Relaxed structures from a DFT study of these cases:
- tetrakis(dimethylamido)hafnium adsorbed on a full inhibitor layer of trimethoxy(phenyl)silane (bound by SiPh(OMe)3 + H* → SiC8H11O2* + CH4O; 2.5 per nm²) on amorphous HfO2 with 6.7 OH per nm²
- the reaction Hf(NMe2)4 → HfC8H24N4(H)* (in which the surface's O-H bond parts, with what it took from the surface in brackets; Hf(NMe2)4 = tetrakis(dimethylamido)hafnium) at a full inhibitor layer of trimethoxy(phenyl)silane (bound by SiPh(OMe)3 + H* → SiC8H11O2* + CH4O; 2.5 per nm²) on amorphous HfO2 with 6.7 OH per nm²
- the reaction O-[C8H11O2Si]* + Hf(NMe2)4 → O-Hf(NMe2)3* + [C8H11O2Si]NMe2* (Hf(NMe2)4 = tetrakis(dimethylamido)hafnium) at a full inhibitor layer of trimethoxy(phenyl)silane (bound by SiPh(OMe)3 + H* → SiC8H11O2* + CH4O; 2.5 per nm²) on amorphous HfO2 with 6.7 OH per nm²
- the reaction O-H* + Hf(NMe2)4 → O-Hf(NMe2)3* + HNMe2 (Hf(NMe2)4 = tetrakis(dimethylamido)hafnium) at a full inhibitor layer of trimethoxy(phenyl)silane (bound by SiPh(OMe)3 + H* → SiC8H11O2* + CH4O; 2.5 per nm²) on amorphous HfO2 with 6.7 OH per nm²
- tetrakis(dimethylamido)hafnium adsorbed on a full inhibitor layer of trimethoxy(phenyl)silane (bound by SiPh(OMe)3 + H* → SiC8H11O2* + CH4O; 2.5 per nm²), less one molecule per cell, on amorphous HfO2 with 6.7 OH per nm²
- the reaction Hf(NMe2)4 → HfC8H24N4(H)* (in which the surface's O-H bond parts, with what it took from the surface in brackets; Hf(NMe2)4 = tetrakis(dimethylamido)hafnium) at a full inhibitor layer of trimethoxy(phenyl)silane (bound by SiPh(OMe)3 + H* → SiC8H11O2* + CH4O; 2.5 per nm²), less one molecule per cell, on amorphous HfO2 with 6.7 OH per nm²
- the reaction O-H* + Hf(NMe2)4 → O-Hf(NMe2)3* + HNMe2 (Hf(NMe2)4 = tetrakis(dimethylamido)hafnium) at a full inhibitor layer of trimethoxy(phenyl)silane (bound by SiPh(OMe)3 + H* → SiC8H11O2* + CH4O; 2.5 per nm²), less one molecule per cell, on amorphous HfO2 with 6.7 OH per nm²
- the reaction O-[C8H11O2Si]* + Hf(NMe2)4 → O-Hf(NMe2)3* + [C8H11O2Si]NMe2* (Hf(NMe2)4 = tetrakis(dimethylamido)hafnium) at a full inhibitor layer of trimethoxy(phenyl)silane (bound by SiPh(OMe)3 + H* → SiC8H11O2* + CH4O; 2.5 per nm²), less one molecule per cell, on amorphous HfO2 with 6.7 OH per nm²

They can include metastable forms and reference structures, such as a clean host or a free molecule. Learned potentials proposed many of the starting structures, and made any amorphous part.

A slab (C32H68Hf29N4O69Si3), relaxed in r2SCAN+rVV10 with the first 49 atoms held:
205
Lattice="11.0452 0 0 -0.3012 10.8186 0 0 0 35" pbc="T T F"
H 3.936 6.808 6
O 4.147 7.473 6.655
H 0.503 1.544 7.021
H 2.618 3.776 7.005
O 1.034 0.885 7.479
O 1.971 3.436 7.627
H 6.892 8.544 7.691
O 1.544 9.102 7.869
O 9.528 8.735 8.066
Hf 3.057 7.979 8.209
H 4.377 10.627 8.22
O 2.018 6.307 8.3
O 4.565 9.685 8.311
O 6.901 8.257 8.61
Hf -0.088 9.996 8.559
O 10.165 4.413 8.75
Hf 2.333 1.742 8.914
O 4.261 1.958 8.916
Hf 1.026 4.792 8.981
H 6.879 6.044 8.958
O 9.872 0.572 9.287
O 6.962 5.309 9.578
O 7.571 2.533 9.751
Hf 8.725 8.243 9.782
O 1.72 0.124 9.932
Hf 5.617 9.168 10.042
O 1.548 3.061 10.13
Hf 8.717 4.309 10.109
O 3.958 7.954 10.117
Hf 5.618 2.347 10.356
O 9.403 6.454 10.389
O 10.53 9.066 10.431
O 5.564 0.263 10.567
Hf 8.797 1.012 10.78
O 7.66 9.826 10.836
O 0.983 5.385 10.872
O 5.046 4.194 10.951
O 6.887 7.56 10.973
O 9.74 2.813 11.216
Hf 6.206 5.764 11.69
O 1.466 8.172 11.661
Hf 0.733 10.249 11.7
Hf -0.152 6.857 11.828
Hf 0.517 3.438 11.92
O 7.726 4.499 11.956
O 4.279 2.079 12.061
O 6.846 1.814 12.203
Hf 3.387 7.977 12.179
O 5.192 9.052 12.168
O 9.978 0.175 12.247
O 1 1.506 12.358
O 4.156 6.126 12.404
O 2.793 10.208 12.536
Hf 5.188 0.315 12.627
O 10.294 5.036 12.607
O 9.389 8.13 12.738
Hf 7.374 8.69 12.746
Hf 4.009 3.902 12.824
O 2.06 4.044 13.281
O 6.803 6.867 13.481
O 6.675 10.458 13.495
Hf 7.464 3.195 13.612
O 5.772 4.324 13.604
O 0.442 9.912 13.723
O 0.378 6.937 13.871
Hf 10.743 1.073 13.977
O 8.815 1.729 14.221
O 2.993 8.186 14.224
O -0.085 3.135 14.279
O 4.404 0.307 14.498
Hf 10.28 5.148 14.577
Hf 10.109 8.618 14.686
Hf 2.275 10.16 14.668
O 8.338 4.653 14.819
O 7.98 8.809 14.831
O 3.832 2.955 14.887
Hf 7.864 0.173 15.137
O 1.537 1.175 15.074
O 6.528 1.948 15.099
H 5.759 4.884 15.101
Hf 1.821 3.195 15.308
Hf 7.366 6.753 15.427
Hf 1.876 6.982 15.389
O 9.603 10.564 15.399
O 9.454 6.849 15.492
O 0.991 5.13 15.662
O 0.916 8.617 15.925
O 5.931 5.353 15.969
Hf 4.844 1.534 16.064
O 6.028 8.021 16.335
H 5.152 7.622 16.449
O 3.4 6.348 16.476
H 9.859 2.365 16.65
O 2.985 10.649 16.611
O 6.111 10.746 16.615
H 5.921 9.766 16.654
H 6.365 3.46 16.881
H 0.513 0.373 17.188
O 2.867 3.445 17.177
H 9.912 4.068 17.178
O 0.654 3.001 17.3
O 5.573 3.128 17.328
C 10.295 3.056 17.379
Hf 4.369 4.942 17.453
H 9.341 8.244 17.627
O 8.12 6.562 17.801
H 10.197 6.684 17.776
C 9.351 7.271 18.118
C 0.427 0.076 18.225
H 9.328 0.122 18.191
H 2.084 8.059 18.161
Si 2.96 10.576 18.207
O 4.369 0.986 18.427
H 9.947 2.772 18.376
Si 1.799 3.888 18.465
O 0.575 5.032 18.68
O 5.703 5.864 18.692
H 3.495 7.214 18.809
H 7.472 9.311 18.838
C 9.91 10.743 18.793
H 7.582 3.368 18.908
C 2.851 8.073 18.942
O 3.645 9.259 18.894
H 6.307 0.558 18.961
H 5.795 8.778 19.015
C 1.276 10.646 18.977
O 3.098 4.881 19.056
Si 7.164 6.289 19.138
H 9.415 7.44 19.192
C 5.415 1.015 19.394
C 6.746 8.886 19.536
H 5.63 2.053 19.635
H 0.646 6.848 19.667
C 7.792 3.64 19.937
C 0.489 5.782 19.858
H 2.337 8.005 19.902
C 1.68 2.843 20.057
O 7.212 7.646 20.061
C 9.778 10.317 20.107
H 3.788 2.592 20.189
H 5.118 0.472 20.294
C 7.824 4.99 20.308
H 10.534 5.661 20.291
C 1.122 10.223 20.306
H 10.598 3.035 20.356
H 4.969 7.166 20.413
H 6.613 9.573 20.376
H 8.797 10.17 20.542
H 7.946 1.59 20.562
H 1.214 5.455 20.613
C 2.852 2.44 20.703
H 3.257 5.649 20.731
C 0.493 2.711 20.788
H 5.234 4.626 20.79
C 7.967 2.629 20.875
H 2.003 10.021 20.91
C -0.133 10.051 20.865
C 4.482 7.183 21.381
H 3.792 8.026 21.414
N 3.768 5.901 21.616
C 8.081 5.29 21.651
C 4.767 4.81 21.757
H -0.237 9.719 21.892
C 2.86 1.921 21.992
H 8.117 6.33 21.959
C 0.487 2.212 22.088
H 4.268 3.906 22.089
H 5.26 7.302 22.143
C 8.157 2.948 22.215
H 3.8 1.623 22.451
H 5.529 5.103 22.477
H 0.459 6.723 22.498
H 10.592 2.131 22.621
C 8.237 4.282 22.598
H 10.755 5.129 22.556
C 1.669 1.817 22.701
H 8.257 2.16 22.953
H 3.493 10.05 23.06
C 0.098 5.937 23.182
H 8.415 4.535 23.638
Hf 2.876 6.376 23.615
H 4.634 8.83 23.643
H 1.102 9.805 23.619
H 1.662 1.433 23.717
H 10.308 6.369 23.755
N 2.595 8.349 23.946
C 3.678 9.313 23.854
N 1.16 5.472 24.06
C 1.362 9.012 24.331
H 3.629 3.801 24.376
H 0.535 8.304 24.377
H 0.257 3.625 24.503
H 5.369 3.936 24.653
H 3.791 9.866 24.798
N 4.284 5.745 24.894
C 4.389 4.297 24.995
C 0.698 4.49 25.012
H 1.461 9.48 25.321
H 6.297 6.171 25.369
H 1.523 4.141 25.634
H 5.154 7.507 25.618
H -0.068 4.919 25.674
C 5.276 6.426 25.695
H 4.239 3.959 26.03
H 5.19 6.152 26.756

A slab (C32H68Hf29N4O69Si3), relaxed in r2SCAN+rVV10 with the first 49 atoms held:
205
Lattice="11.0452 0 0 -0.3012 10.8186 0 0 0 35" pbc="T T F"
H 3.936 6.808 6
O 4.147 7.473 6.655
H 0.503 1.544 7.021
H 2.618 3.776 7.005
O 1.034 0.885 7.479
O 1.971 3.436 7.627
H 6.892 8.544 7.691
O 1.544 9.102 7.869
O 9.528 8.735 8.066
Hf 3.057 7.979 8.209
H 4.377 10.627 8.22
O 2.018 6.307 8.3
O 4.565 9.685 8.311
O 6.901 8.257 8.61
Hf -0.088 9.996 8.559
O 10.165 4.413 8.75
Hf 2.333 1.742 8.914
O 4.261 1.958 8.916
Hf 1.026 4.792 8.981
H 6.879 6.044 8.958
O 9.872 0.572 9.287
O 6.962 5.309 9.578
O 7.571 2.533 9.751
Hf 8.725 8.243 9.782
O 1.72 0.124 9.932
Hf 5.617 9.168 10.042
O 1.548 3.061 10.13
Hf 8.717 4.309 10.109
O 3.958 7.954 10.117
Hf 5.618 2.347 10.356
O 9.403 6.454 10.389
O 10.53 9.066 10.431
O 5.564 0.263 10.567
Hf 8.797 1.012 10.78
O 7.66 9.826 10.836
O 0.983 5.385 10.872
O 5.046 4.194 10.951
O 6.887 7.56 10.973
O 9.74 2.813 11.216
Hf 6.206 5.764 11.69
O 1.466 8.172 11.661
Hf 0.733 10.249 11.7
Hf -0.152 6.857 11.828
Hf 0.517 3.438 11.92
O 7.726 4.499 11.956
O 4.279 2.079 12.061
O 6.846 1.814 12.203
Hf 3.387 7.977 12.179
O 5.192 9.052 12.168
O 9.977 0.175 12.247
O 0.999 1.504 12.356
O 4.157 6.127 12.404
O 2.793 10.207 12.537
Hf 5.191 0.316 12.627
O 10.293 5.037 12.605
O 9.39 8.131 12.737
Hf 7.375 8.69 12.746
Hf 4.009 3.902 12.823
O 2.061 4.042 13.279
O 6.804 6.868 13.481
O 6.677 10.459 13.494
Hf 7.465 3.195 13.614
O 5.772 4.324 13.606
O 0.442 9.912 13.723
O 0.379 6.939 13.872
Hf 10.742 1.072 13.975
O 8.814 1.728 14.222
O 2.993 8.185 14.226
O -0.085 3.135 14.274
O 4.406 0.305 14.498
Hf 10.281 5.149 14.576
Hf 10.11 8.619 14.686
Hf 2.275 10.16 14.666
O 8.339 4.652 14.819
O 7.979 8.809 14.832
O 3.832 2.953 14.886
Hf 7.864 0.172 15.138
O 1.536 1.176 15.07
O 6.527 1.947 15.098
H 5.76 4.885 15.09
Hf 1.82 3.194 15.305
Hf 7.366 6.755 15.427
Hf 1.877 6.984 15.394
O 9.604 10.564 15.398
O 9.453 6.848 15.488
O 0.994 5.13 15.655
O 0.914 8.618 15.925
O 5.928 5.355 15.961
Hf 4.842 1.533 16.064
O 6.03 8.024 16.339
O 3.396 6.355 16.492
H 5.153 7.628 16.459
H 9.852 2.392 16.642
O 2.979 10.658 16.609
O 6.11 10.746 16.616
H 5.921 9.765 16.654
H 6.374 3.446 16.884
H 0.503 0.37 17.178
O 2.87 3.449 17.172
H 9.925 4.088 17.189
O 0.655 3.002 17.298
O 5.577 3.124 17.33
C 10.297 3.071 17.378
Hf 4.378 4.942 17.45
H 9.331 8.27 17.613
O 8.13 6.574 17.793
H 10.205 6.72 17.76
C 9.354 7.297 18.104
C 0.415 0.088 18.219
H 9.316 0.14 18.181
H 1.999 8.084 18.197
Si 2.947 10.574 18.204
O 4.36 0.979 18.434
H 9.945 2.778 18.371
Si 1.809 3.892 18.461
O 0.613 5.071 18.635
O 5.716 5.868 18.678
H 3.402 7.198 18.803
H 7.444 9.347 18.833
C 9.897 10.769 18.787
O 3.612 9.242 18.881
H 6.301 0.577 18.977
H 7.552 3.373 18.958
C 2.789 8.076 18.954
H 5.772 8.803 19.032
C 1.262 10.663 18.975
O 3.124 4.86 19.067
Si 7.171 6.309 19.128
H 9.419 7.467 19.179
C 5.398 1.015 19.409
C 6.731 8.911 19.537
H 0.604 6.876 19.639
H 5.596 2.054 19.662
C 0.491 5.803 19.821
H 2.303 8.025 19.931
C 7.77 3.667 19.98
O 7.212 7.671 20.043
C 1.65 2.865 20.063
C 9.762 10.365 20.108
H 3.749 2.555 20.223
H 10.541 5.639 20.248
H 5.104 0.458 20.302
H 10.567 3.106 20.332
C 7.823 5.025 20.318
H 4.94 7.105 20.326
C 1.105 10.262 20.31
H 6.609 9.589 20.387
H 8.78 10.232 20.545
H 1.227 5.502 20.575
H 7.885 1.632 20.657
C 2.803 2.441 20.729
H 3.274 5.61 20.724
C 0.451 2.771 20.781
H 5.248 4.588 20.804
C 7.926 2.677 20.944
C -0.151 10.111 20.873
H 1.985 10.062 20.917
C 4.51 7.146 21.32
H 3.84 8.004 21.377
N 3.785 5.88 21.606
C 8.086 5.353 21.654
C 4.775 4.784 21.765
H 8.14 6.4 21.935
H -0.256 9.802 21.907
C 2.783 1.947 22.028
H 5.33 7.262 22.034
C 0.418 2.3 22.09
H 4.267 3.886 22.099
C 8.121 3.027 22.275
H 0.556 6.93 22.377
H 3.709 1.628 22.502
H 5.534 5.076 22.489
H 10.691 5.423 22.459
H 10.515 2.251 22.612
C 8.227 4.368 22.625
C 1.582 1.89 22.726
H 8.206 2.254 23.032
H 3.914 9.945 23.012
C 0.105 6.202 23.072
H 1.449 9.981 23.413
Hf 2.894 6.409 23.589
H 10.357 6.733 23.618
H 8.406 4.646 23.66
H 4.857 8.635 23.733
H 1.553 1.532 23.751
N 2.762 8.401 23.897
C 3.95 9.234 23.85
N 1.1 5.649 23.976
H 0.689 8.584 24.201
C 1.586 9.203 24.174
H 3.465 3.789 24.287
H 0.055 3.871 24.388
H 5.188 3.818 24.675
H 4.059 9.816 24.776
C 0.541 4.703 24.911
N 4.184 5.67 24.933
C 4.208 4.217 24.972
H 1.676 9.708 25.147
H 1.321 4.296 25.556
H 10.834 5.186 25.552
H 6.159 5.979 25.604
H 5.055 7.351 25.826
C 5.126 6.263 25.852
H 3.975 3.841 25.978
H 4.936 5.937 26.884

A slab (C24H58Hf29N4O67Si2), relaxed in r2SCAN+rVV10 with the first 49 atoms held:
184
Lattice="11.0452 0 0 -0.3012 10.8186 0 0 0 32.5" pbc="T T F"
H 3.936 6.808 6
O 4.147 7.473 6.655
H 0.503 1.544 7.021
H 2.618 3.776 7.005
O 1.034 0.885 7.479
O 1.971 3.436 7.627
H 6.892 8.544 7.691
O 1.544 9.102 7.869
O 9.528 8.735 8.066
Hf 3.057 7.979 8.209
H 4.377 10.627 8.22
O 2.018 6.307 8.3
O 4.565 9.685 8.312
O 6.901 8.257 8.61
Hf -0.088 9.996 8.559
O 10.165 4.413 8.75
Hf 2.333 1.742 8.914
O 4.261 1.958 8.916
Hf 1.026 4.792 8.981
H 6.879 6.044 8.958
O 9.872 0.572 9.287
O 6.962 5.309 9.578
O 7.571 2.533 9.751
Hf 8.725 8.243 9.782
O 1.72 0.124 9.932
Hf 5.617 9.168 10.042
O 1.548 3.061 10.13
Hf 8.717 4.309 10.109
O 3.958 7.954 10.117
Hf 5.618 2.347 10.356
O 9.403 6.454 10.389
O 10.53 9.066 10.431
O 5.564 0.263 10.567
Hf 8.797 1.012 10.78
O 7.66 9.826 10.836
O 0.983 5.385 10.872
O 5.046 4.194 10.951
O 6.887 7.56 10.973
O 9.74 2.813 11.216
Hf 6.206 5.764 11.69
O 1.466 8.172 11.661
Hf 0.733 10.249 11.7
Hf -0.152 6.857 11.828
Hf 0.517 3.438 11.92
O 7.726 4.499 11.956
O 4.279 2.079 12.061
O 6.846 1.814 12.203
Hf 3.387 7.977 12.179
O 5.192 9.052 12.168
O 9.969 0.171 12.255
O 0.992 1.483 12.339
O 4.179 6.117 12.333
O 2.802 10.173 12.549
Hf 5.167 0.304 12.634
O 10.29 5.037 12.592
Hf 4.02 3.995 12.755
O 9.407 8.108 12.777
Hf 7.382 8.686 12.76
O 2.083 3.886 13.162
O 6.788 6.862 13.492
O 6.683 10.456 13.507
Hf 7.481 3.139 13.619
O 5.767 4.248 13.589
O 0.461 9.91 13.722
O 0.376 6.873 13.906
Hf 10.791 1.071 13.986
O -0.074 3.158 14.228
O 3.024 8.116 14.237
O 8.854 1.729 14.251
O 4.401 0.233 14.515
Hf 10.199 5.155 14.576
Hf 10.149 8.604 14.731
Hf 2.258 10.089 14.729
O 8.275 4.678 14.825
H 5.745 4.928 14.835
O 7.962 8.779 14.846
O 3.185 5.209 15.012
O 1.583 1.232 15.076
O 6.568 1.892 15.13
Hf 7.915 0.14 15.151
Hf 1.862 3.33 15.157
O 3.895 2.875 15.291
Hf 1.911 6.808 15.35
O 9.639 10.529 15.352
Hf 7.378 6.728 15.456
O 9.442 6.859 15.601
O 0.723 5.055 15.823
O 5.812 5.368 15.762
O 0.998 8.614 15.842
Hf 4.935 1.341 16.103
O 6.211 7.955 16.606
O 3.115 10.573 16.714
O 6.183 10.668 16.661
Hf 4.178 4.735 16.778
H 6.052 9.686 16.777
H 5.465 7.527 17.043
O 2.923 6.497 17.166
O 2.346 3.645 17.253
O 5.026 2.895 17.572
H 1.664 4.257 17.559
H 9.526 4.775 17.687
O 7.752 5.836 17.777
H 3.052 7.183 17.842
H 9.708 6.519 17.938
C 9.114 5.646 18.204
Si 2.559 10.373 18.219
H 8.211 0.232 18.348
C 0.456 1.062 18.344
C 10.12 1.226 18.338
H 1.094 1.938 18.282
H 9.695 2.222 18.294
O 5.142 5.65 18.348
C 9.289 0.113 18.378
H 8.892 8.782 18.429
C -0.127 9.496 18.445
C 9.539 9.654 18.426
C 0.728 10.605 18.394
H 5.364 2.872 18.472
H 0.294 8.496 18.461
H 7.475 2.944 18.702
O 2.953 8.849 18.74
H 0.454 5.196 18.922
Si 6.588 5.815 19
O 3.742 0.619 19.102
H 5.274 8.417 19.18
H 6.912 9.081 19.208
H 9.168 5.48 19.283
H 3.044 2.488 19.64
H 1.995 4.76 19.689
C 6.208 8.442 19.744
C 7.304 3.132 19.76
C 1.077 5.358 19.817
H 1.374 6.411 19.802
O 6.75 7.144 19.929
C 3.332 1.538 20.101
C 2.843 8.582 20.142
H 10.186 3.535 20.189
C 6.972 4.426 20.189
H 7.688 1.088 20.316
H 3.29 7.607 20.336
H 1.795 8.571 20.458
H 2.485 1.155 20.678
C 7.43 2.081 20.664
H 9.106 8.51 20.718
H 6.019 8.875 20.73
H 3.383 9.333 20.726
H 4.174 1.71 20.776
H 0.644 2.929 20.889
C 10.895 3.682 21.017
N 0.375 5.029 21.037
H -0.084 10.098 21.347
C 6.808 4.631 21.566
H 8.984 6.977 21.578
H 3.416 5.441 21.66
C 9.262 8.033 21.693
H 10.359 3.462 21.943
H 6.57 5.626 21.925
C 7.245 2.308 22.023
N 10.632 8.169 22.158
H 4.361 6.787 22.317
C -0.018 9.55 22.301
H 8.543 8.48 22.399
C 6.942 3.587 22.473
C 3.611 6.019 22.567
Hf 0.434 6.367 22.577
H 7.345 1.49 22.727
H 1.014 9.619 22.657
H 10.387 10.081 23.022
N 2.395 6.604 23.079
H 4.081 5.342 23.299
H 6.806 3.772 23.533
N 10.447 5.549 24.125
H 3.293 8.249 24.076
H 0.868 4.041 24.21
H 8.854 6.893 24.321
C 2.631 7.391 24.274
H 10.286 3.501 24.643
C -0.055 4.344 24.719
H 8.454 5.219 24.74
H 1.69 7.794 24.669
C 9.242 5.986 24.788
H 3.093 6.796 25.076
H 0.185 4.479 25.784
H 9.417 6.202 25.853

A slab (C24H58Hf29N4O67Si2), relaxed in r2SCAN+rVV10 with the first 49 atoms held:
184
Lattice="11.0452 0 0 -0.3012 10.8186 0 0 0 32.5" pbc="T T F"
H 3.936 6.808 6
O 4.147 7.473 6.655
H 0.503 1.544 7.021
H 2.618 3.776 7.005
O 1.034 0.885 7.479
O 1.971 3.436 7.627
H 6.892 8.544 7.691
O 1.544 9.102 7.87
O 9.528 8.735 8.066
Hf 3.057 7.979 8.209
H 4.377 10.627 8.22
O 2.018 6.307 8.3
O 4.565 9.685 8.312
O 6.901 8.257 8.61
Hf -0.088 9.996 8.559
O 10.165 4.413 8.75
Hf 2.333 1.742 8.914
O 4.261 1.958 8.916
Hf 1.026 4.792 8.981
H 6.879 6.044 8.958
O 9.872 0.572 9.287
O 6.962 5.309 9.578
O 7.571 2.533 9.751
Hf 8.725 8.243 9.782
O 1.72 0.124 9.932
Hf 5.617 9.168 10.042
O 1.548 3.061 10.13
Hf 8.717 4.309 10.109
O 3.958 7.954 10.117
Hf 5.618 2.347 10.356
O 9.403 6.454 10.389
O 10.53 9.066 10.431
O 5.564 0.263 10.567
Hf 8.797 1.012 10.78
O 7.66 9.826 10.836
O 0.983 5.385 10.872
O 5.046 4.194 10.951
O 6.887 7.56 10.973
O 9.74 2.813 11.216
Hf 6.206 5.764 11.69
O 1.466 8.172 11.661
Hf 0.733 10.249 11.7
Hf -0.152 6.857 11.828
Hf 0.517 3.438 11.92
O 7.726 4.499 11.956
O 4.279 2.079 12.061
O 6.846 1.814 12.203
Hf 3.387 7.977 12.179
O 5.192 9.052 12.168
O 9.963 0.167 12.261
O 0.984 1.478 12.34
O 4.176 6.116 12.329
Hf 5.167 0.306 12.636
O 10.295 5.033 12.594
O 2.802 10.174 12.554
Hf 4.013 4.003 12.752
O 9.41 8.102 12.78
Hf 7.384 8.688 12.757
O 2.082 3.851 13.163
O 6.782 6.867 13.492
O 6.681 10.453 13.507
Hf 7.478 3.134 13.621
O 5.76 4.237 13.59
O 0.461 9.908 13.725
O 0.375 6.871 13.903
Hf 10.794 1.068 13.992
O -0.075 3.155 14.245
O 3.037 8.115 14.232
O 8.857 1.727 14.253
O 4.404 0.246 14.519
Hf 10.204 5.153 14.578
Hf 10.156 8.599 14.735
Hf 2.265 10.092 14.731
O 8.275 4.682 14.821
H 5.741 4.949 14.82
O 7.968 8.776 14.838
O 3.187 5.177 14.974
Hf 7.922 0.134 15.148
O 1.587 1.223 15.081
O 6.57 1.882 15.13
Hf 1.863 3.325 15.171
O 3.893 2.862 15.35
Hf 1.929 6.798 15.334
O 9.643 10.526 15.37
Hf 7.389 6.727 15.454
O 9.452 6.855 15.622
O 5.804 5.393 15.744
O 0.733 5.061 15.82
O 1.01 8.603 15.839
Hf 4.954 1.324 16.13
O 6.347 7.933 16.72
O 3.152 10.543 16.709
O 6.238 10.679 16.694
Hf 4.185 4.712 16.757
H 6.136 9.704 16.862
O 2.957 6.483 17.123
O 2.342 3.669 17.269
H 5.667 7.526 17.271
H 9.274 4.271 17.408
O 5.076 2.897 17.576
H 1.673 4.291 17.582
O 7.755 5.618 17.783
H 9.801 5.917 17.826
H 3.141 7.205 17.754
C 9.077 5.135 18.052
Si 2.711 10.257 18.237
O 5.132 5.625 18.344
H 0.282 8.497 18.401
H 8.904 9.02 18.372
C 9.507 0.318 18.532
H 8.443 0.53 18.494
H 5.416 2.869 18.475
C -0.049 9.528 18.478
C 9.637 9.815 18.467
C 0.903 10.554 18.524
C 0.751 1.059 18.599
C 10.436 1.349 18.616
H 1.466 1.876 18.603
O 3.14 8.715 18.649
H 10.107 2.381 18.678
H 7.769 2.753 18.9
Si 6.585 5.632 18.984
O 3.95 0.505 19.06
H 9.178 4.828 19.095
H 1.502 6.223 19.106
H 0.424 4.863 19.478
H 8.788 7.352 19.837
C 7.347 2.942 19.884
C 0.884 5.775 19.898
O 6.735 6.997 19.882
C 3.41 8.37 20.014
H 3.406 4.819 20.107
H 0.067 6.474 20.114
H 3.579 7.293 20.058
C 6.795 4.198 20.172
C 3.787 1.011 20.372
H 4.144 2.044 20.395
H 2.208 3.553 20.415
H 4.313 8.878 20.36
C 7.944 7.334 20.536
H 7.814 0.968 20.595
H 2.737 0.998 20.682
H 2.561 8.619 20.662
C 7.367 1.925 20.835
C 2.654 4.47 20.832
H 7.84 8.334 20.961
H 4.377 0.427 21.084
N 1.637 5.466 21.092
H 8.178 6.628 21.343
H 0.262 9.633 21.284
C 6.25 4.386 21.453
H 10.315 8.187 21.484
H 5.816 5.348 21.705
H 3.175 4.2 21.754
C -0.158 8.943 22.03
C 6.823 2.14 22.095
H 10.654 3.751 22.07
H 8.976 4.322 22.132
C 6.257 3.371 22.402
H 10.171 9.518 22.64
C 9.892 4.182 22.723
H 6.843 1.349 22.836
N 0.865 8.324 22.848
Hf 1.109 6.288 22.877
H 2.16 10.001 22.862
H 3.739 6.917 22.965
N 10.356 5.433 23.295
H 5.833 3.544 23.385
H 9.657 3.443 23.504
H 8.405 6.186 23.641
C 1.639 9.319 23.555
H 4.561 5.563 23.747
C 3.798 6.34 23.902
N 2.508 5.774 24.244
C 9.36 6.022 24.166
H 2.392 8.849 24.192
H 1.003 9.946 24.198
H 9.701 6.988 24.548
H 4.175 7.025 24.677
H 9.142 5.375 25.029
H 3.247 4.12 25.329
C 2.553 4.967 25.438
H 1.563 4.566 25.658
H 2.887 5.548 26.311
